Relaxed point defects in CuLiO2La2Se2 (P4/nmm)

Each is one defect in a periodic cell, named by the atoms that it adds and removes. Nearby atoms may have rearranged, and its site needn't be the most stable one. Unless it was free, the lattice is the bulk crystal's, which may come from another functional.

Cu in place of one O atom (Cu17La32Li16O31Se32, charge +3), loosely relaxed in r2SCAN:
128
Lattice="8.148 8.148 0 -8.148 8.148 0 0 0 17.8973" pbc="T T T"
Cu 3.053 5.136 0.011
Cu -3.013 7.172 0.008
Cu 1.026 7.166 0.004
Cu -1.043 9.165 0.036
Cu 3.016 9.166 0.027
Cu -3.014 11.162 0.007
Cu 1.025 11.166 0.006
Cu 3.053 13.196 0.01
Se -7.1 9.167 1.11
Se -3.019 5.076 1.463
Se 1.024 5.125 1.542
Se 0.99 9.165 1.532
Se 5.07 9.166 1.536
Se 1.024 13.208 1.543
Se -3.015 13.259 1.464
Se -3.07 9.169 1.592
La 3.15 3.255 2.958
La -4.998 6.931 2.96
La -1.076 3.07 3.151
La -0.993 7.142 3.191
La 7.073 7.113 3.154
La 3.052 7.168 3.153
La -0.998 11.19 3.192
La 3.051 11.166 3.151
Cu -6.986 9.167 3.343
O -0.982 1.019 4.423
O 1.216 2.761 4.354
O -3.046 3.066 4.399
O -5.087 5.102 4.361
O -0.985 5.056 4.407
O 3.061 5.082 4.361
O 1.03 7.113 4.424
O 5.102 7.118 4.398
O -3.136 7.218 4.395
O -6.932 7.426 4.354
O 3.065 9.167 4.411
O -3.14 11.109 4.4
O 1.029 11.22 4.425
O -0.985 13.275 4.409
O -0.992 9.166 4.46
La -3.056 5.103 5.627
La 1.058 5.084 5.608
La 5.077 9.165 5.628
La -3.056 13.231 5.625
La 1.059 13.253 5.606
La -2.886 9.162 5.739
La 1.068 9.166 5.666
La 0.842 1.018 6.044
Se -1.029 3.066 7.412
Se -1.016 7.127 7.38
Se 3.065 7.101 7.371
Se 7.117 7.117 7.409
Se -5.104 7.175 7.358
Se -5.105 11.16 7.359
Se -1.02 11.206 7.378
Se 3.061 11.233 7.372
Li 3.056 9.167 8.939
Li 1.021 3.077 8.998
Li -5.094 5.107 8.951
Li -1.022 5.108 8.978
Li 3.055 5.08 8.952
Li -3.059 7.135 8.964
Li 1.033 7.123 8.955
Li 5.067 7.118 8.977
Li -5.078 9.167 8.985
Li -1.003 9.167 8.976
Li 7.085 9.166 9.022
Li -3.059 11.199 8.965
Li 1.03 11.21 8.955
Li 5.066 11.214 8.977
Li -1.021 13.225 8.977
Li 1.021 15.257 8.997
Se 1.011 1.02 10.456
Se -3.064 5.104 10.47
Se 1.02 5.095 10.476
Se -3.051 9.166 10.474
Se 1.029 9.166 10.46
Se 5.072 9.166 10.48
Se -3.06 13.23 10.472
Se 1.021 13.239 10.476
La -1.016 3.057 12.296
La 3.056 3.056 12.297
La -5.091 7.129 12.296
La -1.013 7.132 12.281
La 3.052 7.132 12.284
La 7.13 7.129 12.297
La -1.013 11.201 12.282
La 3.052 11.201 12.284
O -1.013 1.019 13.513
O 1.019 3.052 13.514
O -1.016 5.096 13.503
O 3.056 5.095 13.503
O -7.129 7.133 13.513
O -3.05 7.131 13.499
O 1.018 7.131 13.507
O 5.091 7.13 13.501
O -5.094 9.166 13.515
O -1.016 9.166 13.504
O 3.054 9.167 13.507
O -3.05 11.202 13.5
O 1.018 11.203 13.507
O 5.091 11.203 13.501
O -1.015 13.237 13.503
O 3.056 13.238 13.503
La -3.054 5.094 14.719
La 1.021 5.098 14.711
La -7.126 9.166 14.736
La -3.049 9.166 14.712
La 1.018 9.166 14.716
La 5.087 9.166 14.71
La -3.053 13.24 14.719
La 1.021 13.237 14.711
Se -1.032 3.077 16.444
Se -5.053 11.241 16.449
Se -1.032 15.257 16.445
Se -5.051 7.095 16.453
Se -1.01 7.144 16.472
Se 3.047 7.139 16.461
Se -1.01 11.188 16.472
Se 3.044 11.191 16.46
Cu 1.032 3.288 17.806
Cu -4.83 9.17 17.784
Cu 6.885 9.166 17.808
Cu 1.031 15.045 17.806
Cu -0.962 5.116 17.879
Cu 5.068 7.163 17.873
Cu 5.066 11.168 17.872
Cu -0.96 13.216 17.879

Cu in place of one O atom (Cu17La32Li16O31Se32, charge -1), relaxed in r2SCAN:
128
Lattice="8.148 8.148 0 -8.148 8.148 0 0 0 17.8973" pbc="T T T"
Cu -0.94 1.019 0.002
Cu 1.037 3.009 0.009
Cu -7.113 7.175 0.008
Cu -3.058 7.191 0.006
Cu -1.107 9.165 0.001
Cu -3.061 11.141 0.009
Se -3.041 5.074 1.411
Se 1.003 5.119 1.418
Se 5.108 5.112 1.415
Se 1.005 9.167 1.448
Se 5.101 9.165 1.446
Se 1 13.214 1.42
Se -7.109 9.166 1.491
Se -3.08 9.166 1.506
La 3.054 3.25 2.975
La -5.093 6.933 2.973
La 3.053 11.193 3.15
La -1.002 3.052 3.162
La -1.036 7.132 3.162
La 3.054 7.137 3.15
La -1.037 11.2 3.164
La -1.001 15.281 3.162
Cu -5.092 9.165 4.327
O 1.01 3.057 4.382
O -1.019 5.091 4.383
O 3.055 5.134 4.406
O -3.049 7.123 4.383
O 1.02 7.13 4.384
O 5.089 7.131 4.383
O -0.984 9.165 4.379
O 3.055 9.165 4.384
O 7.093 9.167 4.38
O -3.05 11.208 4.384
O 1.02 11.201 4.384
O 5.089 11.201 4.382
O -1.019 13.242 4.383
O 3.055 13.198 4.404
O 1.011 15.276 4.382
La -3.063 5.112 5.6
La 1.023 5.07 5.6
La 1.03 9.166 5.608
La 5.078 9.166 5.608
La -3.062 13.219 5.601
La 1.023 13.262 5.6
La 0.847 1.019 5.775
La -2.89 9.166 5.772
Se -1.04 3.068 7.44
Se 3.05 3.069 7.443
Se -5.097 7.118 7.442
Se -1.001 7.117 7.438
Se 3.053 7.132 7.42
Se 7.107 7.117 7.442
Se -1 11.214 7.441
Se 3.054 11.201 7.42
Li -5.091 9.167 8.939
Li 1.035 3.059 8.966
Li -5.093 5.099 8.963
Li -1.02 5.093 8.978
Li 3.053 5.087 8.963
Li -7.112 7.127 8.966
Li -3.075 7.13 8.961
Li 1.031 7.128 8.967
Li 5.075 7.127 8.967
Li -1.011 9.166 8.978
Li 3.053 9.167 8.951
Li 7.117 9.167 8.981
Li -3.075 11.203 8.961
Li 1.031 11.205 8.967
Li 5.076 11.206 8.966
Li -1.02 13.239 8.979
Se 1.015 1.019 10.507
Se -3.054 5.085 10.515
Se 1.015 5.1 10.517
Se 5.092 5.1 10.515
Se -3.053 9.166 10.504
Se 1.022 9.166 10.51
Se 5.085 9.167 10.509
Se 1.016 13.235 10.517
La -1.017 3.056 12.291
La -5.091 7.133 12.286
La -1.02 7.13 12.291
La 3.06 7.127 12.293
La 7.128 7.132 12.29
La -5.09 11.201 12.286
La -1.02 11.203 12.291
La 3.059 11.205 12.293
O -1.015 1.02 13.512
O -3.054 3.055 13.511
O 1.019 3.056 13.508
O -5.09 5.095 13.513
O -1.017 5.093 13.507
O 3.058 5.09 13.513
O -7.13 7.131 13.507
O -3.056 7.129 13.508
O 1.021 7.13 13.503
O 5.094 7.131 13.512
O -5.092 9.167 13.515
O -1.019 9.167 13.511
O 3.057 9.167 13.512
O -3.056 11.204 13.508
O 1.02 11.204 13.503
O -1.017 13.242 13.504
La 1.02 1.019 14.745
La -3.051 5.094 14.738
La 1.018 5.092 14.736
La -3.054 9.167 14.744
La 1.017 9.167 14.738
La 5.097 9.167 14.739
La -3.051 13.24 14.737
La 1.016 13.242 14.734
Se -1.017 3.06 16.406
Se 3.061 3.061 16.423
Se -5.088 7.129 16.425
Se -1.008 7.129 16.399
Se 3.06 7.137 16.41
Se -1.011 11.205 16.4
Se 3.057 11.198 16.412
Se -1.018 15.273 16.407
Cu -1.016 5.097 17.858
Cu 3.053 5.112 17.866
Cu 1.016 7.168 17.861
Cu 5.101 7.164 17.862
Cu -5.084 9.175 17.892
Cu 3.051 9.167 17.893
Cu 1.013 11.167 17.861
Cu 5.102 11.167 17.862
Cu -1.017 13.234 17.859
Cu 3.05 13.226 17.865

Cu in place of one O atom (Cu17La32Li16O31Se32, charge -3), loosely relaxed in r2SCAN:
128
Lattice="8.148 8.148 0 -8.148 8.148 0 0 0 17.8973" pbc="T T T"
Cu 1.15 3.051 0.047
Cu -7 7.132 0.051
Cu -5.171 9.167 0.119
Se 0.859 1.02 1.438
Se -3.147 5.062 1.43
Se 5.002 5.123 1.426
Se 0.895 5.171 1.441
Se 5.003 9.168 1.45
Se 0.895 13.161 1.442
Se 0.937 9.163 1.476
Se -3.432 9.167 2.029
La 2.863 3.287 2.986
La -5.285 6.899 2.987
La -1.108 3.07 3.141
La 2.97 7.137 3.149
La 7.042 7.116 3.14
La -1.171 7.148 3.191
La -1.171 11.186 3.19
La 2.969 11.198 3.151
Cu -4.873 9.167 4.111
O 0.914 3.103 4.38
O -1.097 5.092 4.392
O 2.968 5.154 4.436
O 0.935 7.144 4.405
O 5.021 7.146 4.393
O -1.049 9.167 4.449
O 2.996 9.167 4.4
O 7.046 9.167 4.356
O 0.934 11.191 4.406
O 5.02 11.189 4.395
O -1.098 13.242 4.392
O 2.966 13.181 4.439
O 0.914 15.23 4.381
O -3.079 7.09 4.535
O -3.08 11.245 4.535
La 0.919 1.019 5.624
La -3.133 5.099 5.628
La 0.93 5.095 5.607
La 5.015 5.089 5.627
La 0.981 9.167 5.623
La 5.046 9.167 5.6
La 0.927 13.239 5.61
La -2.907 9.167 5.86
Se -1.036 3.07 7.434
Se 3.045 7.138 7.44
Se 7.112 7.118 7.435
Se 3.045 11.195 7.443
Se 3.052 3.058 7.463
Se -5.096 7.126 7.464
Se -0.984 7.114 7.495
Se -0.984 11.221 7.496
Li -0.993 1.02 8.938
Li 1.034 3.038 8.951
Li -3.051 3.056 8.956
Li -5.084 5.101 8.959
Li -0.998 5.075 8.979
Li 3.063 5.085 8.957
Li -7.114 7.148 8.951
Li -3.057 7.115 8.981
Li 1.051 7.123 8.988
Li 5.096 7.132 8.955
Li -5.102 9.166 8.954
Li -0.974 9.167 8.998
Li 3.074 9.166 8.955
Li -3.058 11.219 8.981
Li 1.051 11.211 8.989
Li -0.998 13.26 8.979
Se -3.029 5.077 10.5
Se 1.051 5.083 10.508
Se -7.114 9.166 10.508
Se -3.025 9.167 10.493
Se 1.066 9.166 10.506
Se 5.126 9.167 10.49
Se -3.031 13.258 10.497
Se 1.051 13.252 10.507
La -0.953 3.043 12.294
La -5.028 7.13 12.298
La -0.949 7.116 12.29
La 3.132 7.127 12.292
La -5.027 11.201 12.299
La -0.949 11.215 12.291
La 3.131 11.204 12.293
La -0.954 15.288 12.294
O -0.953 1.017 13.52
O -2.989 3.049 13.512
O 1.082 3.044 13.497
O -5.017 5.089 13.497
O -0.955 5.073 13.471
O 3.131 5.094 13.497
O -7.066 7.139 13.498
O -2.987 7.103 13.493
O 1.096 7.123 13.467
O 5.158 7.133 13.513
O -5.037 9.165 13.509
O -0.927 9.165 13.474
O 3.127 9.165 13.503
O -2.986 11.227 13.493
O 1.096 11.208 13.467
O -0.955 13.258 13.472
La 1.088 5.088 14.737
La -2.959 9.165 14.723
La 1.082 9.165 14.725
La 1.089 13.242 14.738
La -2.974 5.093 14.755
La -7.051 9.166 14.763
La 5.166 9.166 14.753
La -2.975 13.237 14.756
Se -0.858 6.984 16.321
Se -0.855 11.349 16.326
Se -0.945 3.049 16.408
Se 3.093 3.131 16.429
Se -5.058 7.053 16.434
Se 3.125 7.158 16.396
Se 3.126 11.178 16.393
Se -0.947 15.29 16.405
Cu -3.005 7.966 17.49
Cu -3.006 10.365 17.49
Cu -0.92 9.167 17.763
Cu -2.976 3.049 17.87
Cu -1.153 5.066 17.888
Cu 2.922 5.156 17.888
Cu 5.173 7.139 17.871
Cu 1.086 7.214 17.855
Cu 2.969 9.169 17.888
Cu 7.027 9.168 17.867
Cu 1.09 11.115 17.858
Cu 2.923 13.175 17.891
Cu -1.151 13.276 17.886

Cu in place of one O atom (Cu17La32Li16O31Se32, charge +2, atomic moments summing to 0.5 μB), relaxed in r2SCAN:
128
Lattice="8.148 8.148 0 -8.148 8.148 0 0 0 17.8973" pbc="T T T"
Cu 3.063 5.137 0.008
Cu -3.012 7.153 0.001
Cu -1.043 9.166 0.035
Cu 3.019 9.166 0.021
Cu -3.013 11.18 0.002
Cu 3.063 13.196 0.008
Se 1.002 1.019 1.149
Se -3.006 5.065 1.453
Se 1.033 5.131 1.518
Se 1.002 9.167 1.515
Se 5.063 9.165 1.531
Se 1.031 13.202 1.519
Se -3.007 13.27 1.454
Se -3.051 9.167 1.556
La 3.16 3.262 2.988
La -4.987 6.922 2.987
La -1.03 3.035 3.187
La -0.99 7.127 3.178
La 7.118 7.149 3.186
La 3.056 7.163 3.162
La -0.991 11.205 3.179
La 3.056 11.169 3.162
Cu -6.648 9.166 3.388
O 1.114 2.866 4.362
O -3.05 3.054 4.406
O -5.078 5.083 4.379
O -0.993 5.06 4.403
O 3.07 5.102 4.379
O 1.024 7.117 4.413
O 5.098 7.13 4.406
O -3.101 7.174 4.384
O -7.035 7.318 4.362
O -1.01 9.166 4.426
O 3.052 9.166 4.414
O -3.102 11.158 4.385
O 1.025 11.216 4.414
O -0.994 13.273 4.404
O -1.019 1.018 4.484
La -3.045 5.088 5.628
La 1.049 5.064 5.596
La -3.046 13.245 5.629
La 1.048 13.269 5.596
La -2.956 9.166 5.662
La 1.032 9.166 5.652
La 5.062 9.166 5.655
La 0.829 1.018 5.991
Se -1.031 3.067 7.43
Se -1.031 7.129 7.377
Se 3.052 7.11 7.386
Se 7.115 7.118 7.432
Se -5.112 7.167 7.363
Se -5.114 11.163 7.362
Se -1.031 11.207 7.377
Se 3.051 11.222 7.386
Li -5.1 5.103 8.946
Li 3.047 5.082 8.946
Li 1.018 7.128 8.95
Li 3.045 9.167 8.947
Li 1.018 11.207 8.949
Li 1.019 3.075 8.996
Li -1.025 5.113 8.973
Li -3.064 7.138 8.953
Li 5.063 7.119 8.979
Li -5.084 9.166 8.975
Li -1.02 9.168 8.955
Li 7.091 9.166 9.02
Li -3.065 11.196 8.952
Li 5.064 11.213 8.978
Li -1.026 13.22 8.975
Li 1.02 15.258 8.996
Se 1.014 1.019 10.472
Se -3.066 5.105 10.477
Se 1.017 5.099 10.485
Se 5.08 5.079 10.48
Se -3.058 9.167 10.481
Se 1.013 9.168 10.472
Se 5.071 9.166 10.491
Se 1.018 13.234 10.486
La -1.016 3.056 12.29
La -5.088 7.13 12.291
La -1.018 7.131 12.278
La 3.056 7.129 12.279
La -5.088 11.203 12.291
La -1.018 11.202 12.278
La 3.057 11.205 12.279
La -1.015 15.277 12.29
O -1.011 1.019 13.514
O -3.054 3.056 13.503
O 1.021 3.053 13.514
O -5.091 5.091 13.507
O -1.014 5.095 13.505
O 3.057 5.094 13.506
O -7.126 7.132 13.514
O -3.05 7.131 13.505
O 1.02 7.131 13.504
O 5.094 7.13 13.503
O -5.092 9.167 13.519
O -1.014 9.166 13.504
O 3.055 9.167 13.505
O -3.05 11.202 13.505
O 1.02 11.202 13.504
O -1.014 13.238 13.505
La -3.051 5.093 14.725
La 1.022 5.098 14.72
La -7.126 9.167 14.74
La -3.046 9.167 14.721
La 1.02 9.167 14.723
La 5.09 9.167 14.715
La -3.051 13.24 14.724
La 1.022 13.235 14.72
Se -1.025 3.07 16.436
Se -5.057 7.103 16.448
Se 3.052 7.142 16.443
Se -5.056 11.233 16.445
Se 3.054 11.191 16.445
Se -1.026 15.261 16.434
Se -1.003 7.144 16.452
Se -1.005 11.19 16.451
Cu 1.033 3.268 17.815
Cu -4.873 9.17 17.811
Cu 6.896 9.165 17.817
Cu 1.03 15.066 17.815
Cu -0.968 5.114 17.877
Cu 1.03 7.167 17.895
Cu 5.071 7.17 17.871
Cu 1.028 11.167 17.894
Cu 5.072 11.161 17.873
Cu -0.968 13.219 17.878

Cu in place of one Se atom (Cu17La32Li16O32Se31, charge +1), loosely relaxed in r2SCAN:
128
Lattice="8.148 8.148 0 -8.148 8.148 0 0 0 17.8973" pbc="T T T"
Cu 1.009 3.044 0.007
Cu -1.037 5.144 0.012
Cu 3.075 5.151 0.014
Cu 1.019 7.113 0.016
Cu -1.042 9.167 0.002
Cu 3.077 9.166 0.003
Cu 1.014 11.212 0.016
Cu -1.034 13.194 0.01
Cu 3.069 13.19 0.011
Cu -7.123 9.147 1.256
Se -3.057 5.089 1.477
Se 1.018 5.055 1.457
Se -3.092 9.161 1.475
Se 1.019 9.163 1.452
Se 5.13 9.164 1.474
Se -3.054 13.236 1.478
Se 1.017 13.27 1.463
La -1.041 3.074 3.168
La -5.066 7.104 3.17
La -1.022 7.126 3.182
La 3.061 7.126 3.176
La 7.104 7.104 3.174
La -5.068 11.221 3.163
La -1.021 11.201 3.181
La 3.061 11.2 3.176
O -1.009 1.017 4.349
O -7.127 7.134 4.347
O 1.021 3.048 4.351
O -3.057 3.055 4.406
O -5.087 5.086 4.403
O -1.021 5.09 4.398
O 3.058 5.09 4.403
O -3.054 7.122 4.404
O 1.021 7.123 4.384
O 5.089 7.122 4.404
O -5.101 9.165 4.353
O -1.02 9.165 4.389
O 3.058 9.164 4.393
O -3.056 11.204 4.406
O 1.021 11.202 4.391
O -1.021 13.235 4.4
La 1.016 1.015 5.587
La -3.05 5.092 5.639
La 1.012 5.09 5.615
La -3.056 9.158 5.611
La 1.014 9.158 5.617
La 5.101 9.16 5.611
La -3.05 13.241 5.638
La 1.016 13.246 5.61
Se -1.016 3.05 7.394
Se -5.095 7.132 7.393
Se -1.018 7.128 7.406
Se 3.056 7.127 7.404
Se 7.132 7.131 7.394
Se -5.093 11.201 7.392
Se -1.018 11.201 7.403
Se 3.055 11.201 7.403
Li -1.016 1.017 8.945
Li 1.019 3.053 8.947
Li -5.094 5.093 8.946
Li -1.016 5.09 8.948
Li 3.054 5.09 8.947
Li -7.13 7.131 8.948
Li -5.096 9.166 8.944
Li -1.019 9.165 8.95
Li 3.056 9.165 8.95
Li -1.017 13.241 8.947
Li -3.054 3.053 8.951
Li -3.057 7.13 8.95
Li 1.018 7.129 8.953
Li 5.094 7.13 8.951
Li -3.056 11.202 8.95
Li 1.018 11.203 8.953
Se 1.018 1.019 10.498
Se -3.056 5.092 10.495
Se 1.02 5.089 10.497
Se 5.092 5.092 10.495
Se -3.061 9.167 10.498
Se 1.019 9.167 10.498
Se 5.096 9.166 10.499
Se 1.019 13.243 10.496
La -1.014 3.059 12.283
La 3.048 3.059 12.286
La -5.101 7.129 12.282
La -1.019 7.123 12.277
La 3.053 7.124 12.279
La -1.019 11.212 12.278
La 3.053 11.211 12.279
La -1.014 15.277 12.282
O -1.02 1.02 13.511
O -3.054 3.057 13.51
O 1.016 3.054 13.514
O -5.092 5.098 13.513
O -1.023 5.091 13.516
O 3.057 5.09 13.514
O -7.132 7.134 13.514
O -3.061 7.13 13.509
O 1.016 7.13 13.498
O 5.095 7.131 13.508
O -5.094 9.167 13.512
O -1.024 9.167 13.496
O 3.057 9.167 13.496
O -3.061 11.205 13.511
O 1.016 11.205 13.499
O -1.022 13.246 13.515
La 1.017 1.02 14.733
La -3.06 5.093 14.724
La 1.018 5.097 14.716
La 5.091 5.096 14.722
La -3.054 9.168 14.723
La 1.017 9.167 14.716
La 5.085 9.167 14.723
La 1.017 13.238 14.716
Se -1.011 7.136 16.422
Se 3.046 7.136 16.421
Se -1.013 11.2 16.422
Se 3.046 11.199 16.422
Se -1.007 3.049 16.49
Se 3.037 3.051 16.492
Se -5.109 7.141 16.492
Se 7.138 7.142 16.49
Cu -1.029 1.029 17.888
Cu -3.006 7.12 17.888
Cu 5.039 7.121 17.893
Cu -5.069 9.174 17.884
Cu -3.009 11.204 17.89
Cu 5.041 11.206 17.892
Cu 1.013 15.25 17.894

Cu in place of one Se atom (Cu17La32Li16O32Se31, charge -1), loosely relaxed in r2SCAN:
128
Lattice="8.148 8.148 0 -8.148 8.148 0 0 0 17.8973" pbc="T T T"
Cu 0.646 3.128 0.224
Cu -6.766 7.056 0.219
Cu -1.097 1.404 0.273
Cu -5.018 8.785 0.268
Cu 1.017 1.017 1.238
Se -3.051 13.235 1.449
Se -3.056 5.089 1.462
Se 1.014 5.201 1.461
Se -2.93 9.154 1.467
Se 1.017 9.165 1.499
Se 4.965 9.169 1.465
Se 1.027 13.132 1.463
La -1.035 3.062 3.109
La -5.075 7.116 3.112
La 3.051 7.133 3.14
La 7.142 7.152 3.063
La -5.105 11.178 3.059
La -1.01 11.195 3.144
La -1.016 7.131 3.17
La 3.053 11.196 3.166
O -1.008 1.012 4.33
O 1.025 3.041 4.325
O 3.053 5.075 4.341
O -7.134 7.141 4.322
O 5.102 7.131 4.343
O -5.103 9.17 4.328
O -3.067 11.198 4.341
O -1.015 13.253 4.34
O -1.013 5.097 4.4
O -3.045 7.129 4.399
O 1.026 7.13 4.402
O -1.01 9.169 4.406
O 3.051 9.16 4.407
O 1.014 11.198 4.407
O 5.082 11.198 4.401
O 3.051 13.228 4.401
La -3.053 13.239 5.546
La -3.056 5.093 5.607
La 1.03 5.077 5.581
La -7.129 9.162 5.557
La -3.068 9.174 5.574
La 1.018 9.162 5.627
La 5.108 9.152 5.58
La 1.005 13.257 5.578
Se -1.01 3.047 7.394
Se 3.055 3.054 7.387
Se -5.101 7.136 7.394
Se -1.018 7.13 7.418
Se 3.066 7.12 7.399
Se 7.13 7.129 7.39
Se -1.028 11.212 7.399
Se 3.055 11.201 7.417
Li -1.014 1.013 8.938
Li -3.051 3.05 8.945
Li 1.023 3.051 8.941
Li -1.014 5.087 8.941
Li 3.06 5.088 8.941
Li -3.061 7.132 8.945
Li 1.024 7.122 8.945
Li 5.096 7.123 8.945
Li -5.096 9.17 8.938
Li -1.025 9.172 8.941
Li 3.061 9.159 8.942
Li -3.06 11.208 8.945
Li 1.012 11.208 8.945
Li -1.024 13.244 8.941
Li 3.05 13.244 8.94
Li 1.014 15.28 8.942
Se 1.019 1.019 10.502
Se -3.056 5.092 10.479
Se 1.028 5.083 10.494
Se 5.092 5.092 10.509
Se -3.064 9.176 10.494
Se 1.017 9.165 10.485
Se 5.101 9.155 10.494
Se 1.008 13.248 10.494
La -1.004 3.044 12.304
La 3.046 3.051 12.326
La -5.109 7.142 12.306
La -1.009 7.136 12.271
La 3.062 7.118 12.311
La -1.03 11.216 12.309
La 3.042 11.194 12.273
La -1.012 15.282 12.324
O -1.012 1.013 13.547
O 1.021 3.046 13.548
O -1.005 5.1 13.471
O -7.135 7.139 13.547
O -3.048 7.145 13.466
O 1.025 7.123 13.504
O 5.102 7.121 13.55
O -5.102 9.172 13.548
O -1.028 9.174 13.503
O 3.061 9.159 13.505
O 1.007 11.21 13.504
O 5.082 11.187 13.466
O 3.039 13.232 13.47
O 3.063 5.082 13.552
O -3.068 11.211 13.55
O -1.029 13.25 13.551
La -3.058 5.092 14.692
La 1.016 9.166 14.72
La 1.017 1.018 14.822
La 1.008 5.087 14.758
La 5.091 5.093 14.795
La -3.064 9.155 14.76
La 5.096 9.176 14.761
La 1.025 13.248 14.758
Se -1.141 3.166 16.33
Se -4.973 7.018 16.33
Se 3.073 7.12 16.406
Se -0.978 7.165 16.386
Se -1.042 11.212 16.408
Se 3.011 11.169 16.385
Se 2.926 2.947 16.642
Se -0.893 15.383 16.642
Cu 3.062 5.117 17.881
Cu -1.038 5.168 17.881
Cu -2.98 7.106 17.868
Cu 5.1 7.139 17.865
Cu 1.044 7.193 17.869
Cu -0.949 9.179 17.874
Cu 2.983 9.158 17.875
Cu 0.991 11.141 17.869
Cu -3.072 11.173 17.864
Cu 5.01 11.22 17.867
Cu -1.008 13.223 17.879
Cu 3.075 13.166 17.882

Cu in place of one Se atom (Cu17La32Li16O32Se31, charge -3), loosely relaxed in r2SCAN:
128
Lattice="8.148 8.148 0 -8.148 8.148 0 0 0 17.8973" pbc="T T T"
Cu -2.996 3.051 0.004
Cu 3.066 5.149 0.015
Cu -1.033 5.151 0.016
Cu -3.107 7.135 0.001
Cu 1.019 7.1 0.007
Cu 5.156 7.136 0.003
Cu -3.111 11.188 0.003
Cu 1.02 11.226 0.009
Cu -1.033 13.186 0.016
Cu 3.068 13.184 0.013
Cu -5.117 9.121 0.442
Cu -1.002 1.063 0.471
Se 1.017 5.065 1.431
Se 4.926 9.164 1.444
Se 1.018 13.266 1.428
Se -3.057 5.091 1.479
Se 5.091 5.089 1.475
Se -2.904 9.165 1.45
Se 1.011 9.164 1.472
Cu -7.127 9.167 1.773
La -0.987 2.981 3.139
La -1.012 7.115 3.142
La 3.05 7.116 3.143
La -5.126 7.201 3.136
La 7.164 7.207 3.128
La -5.129 11.121 3.13
La -1.014 11.215 3.14
La 3.046 11.215 3.145
O -1.015 5.1 4.39
O 3.05 5.097 4.384
O -3.038 7.134 4.385
O 1.018 7.137 4.391
O 5.078 7.137 4.383
O -0.999 9.165 4.391
O 3.034 9.166 4.39
O -3.041 11.195 4.384
O 1.015 11.193 4.392
O 5.074 11.195 4.39
O -1.015 13.233 4.383
O 3.049 13.231 4.388
O 1.018 3.098 4.466
O -5.03 9.164 4.492
O 7.065 9.165 4.495
O 1.015 15.234 4.461
La -7.128 9.164 5.544
La -3.058 5.093 5.56
La 1.019 5.099 5.601
La 5.09 5.093 5.553
La -3.027 9.164 5.608
La 1.02 9.164 5.594
La 5.056 9.164 5.615
La 1.017 13.234 5.597
Se -1.029 3.063 7.435
Se 3.066 3.065 7.438
Se -5.084 7.118 7.436
Se -1.013 7.134 7.437
Se 3.049 7.133 7.438
Se -1.012 11.196 7.435
Se 3.049 11.197 7.438
Se -1.029 15.265 7.437
Li -1.017 1.017 8.941
Li 1.018 3.053 8.945
Li -1.021 5.09 8.95
Li -5.094 9.165 8.94
Li 1.018 15.275 8.946
Li -3.055 3.056 8.955
Li -5.091 5.092 8.95
Li 3.058 5.091 8.951
Li -3.057 7.125 8.954
Li 1.018 7.129 8.96
Li 5.093 7.124 8.955
Li -1.017 9.165 8.957
Li 3.055 9.165 8.958
Li -3.056 11.206 8.955
Li 1.018 11.201 8.959
Li -1.021 13.239 8.95
Se -3.056 5.09 10.495
Se 1.018 5.093 10.486
Se 5.093 5.091 10.498
Se -7.13 9.164 10.495
Se -3.055 9.165 10.487
Se 1.019 9.166 10.501
Se 5.092 9.162 10.489
Se 1.018 13.236 10.489
La -1.014 3.061 12.299
La 3.055 3.059 12.304
La -5.091 7.124 12.302
La -1.015 7.134 12.3
La 3.054 7.136 12.304
La -1.016 11.197 12.301
La 3.053 11.196 12.304
La -1.017 15.274 12.304
O -1.018 1.02 13.505
O 1.019 3.065 13.51
O -1.011 5.104 13.48
O 3.051 5.103 13.481
O -3.051 7.136 13.484
O 1.019 7.132 13.51
O 5.091 7.136 13.488
O -5.09 9.165 13.505
O -1.024 9.165 13.517
O 3.062 9.166 13.52
O -3.053 11.195 13.487
O 1.018 11.199 13.51
O 5.092 11.196 13.484
O -1.013 13.228 13.48
O 3.051 13.228 13.48
O 1.02 15.266 13.507
La -3.055 5.092 14.747
La -3.055 13.239 14.747
La 1.02 5.089 14.77
La -7.127 9.165 14.76
La -3.074 9.165 14.768
La 1.017 9.165 14.753
La 5.113 9.167 14.767
La 1.019 13.244 14.77
Se -1.07 3.157 16.381
Se 3.106 3.153 16.387
Se -5.036 7.029 16.38
Se -1.014 7.148 16.403
Se 3.056 7.148 16.405
Se -1.016 11.184 16.404
Se 3.053 11.186 16.402
Se -1.067 15.176 16.38
Cu 1.033 2.239 17.568
Cu -7.167 7.94 17.575
Cu -0.944 9.167 17.864
Cu 2.958 9.173 17.862
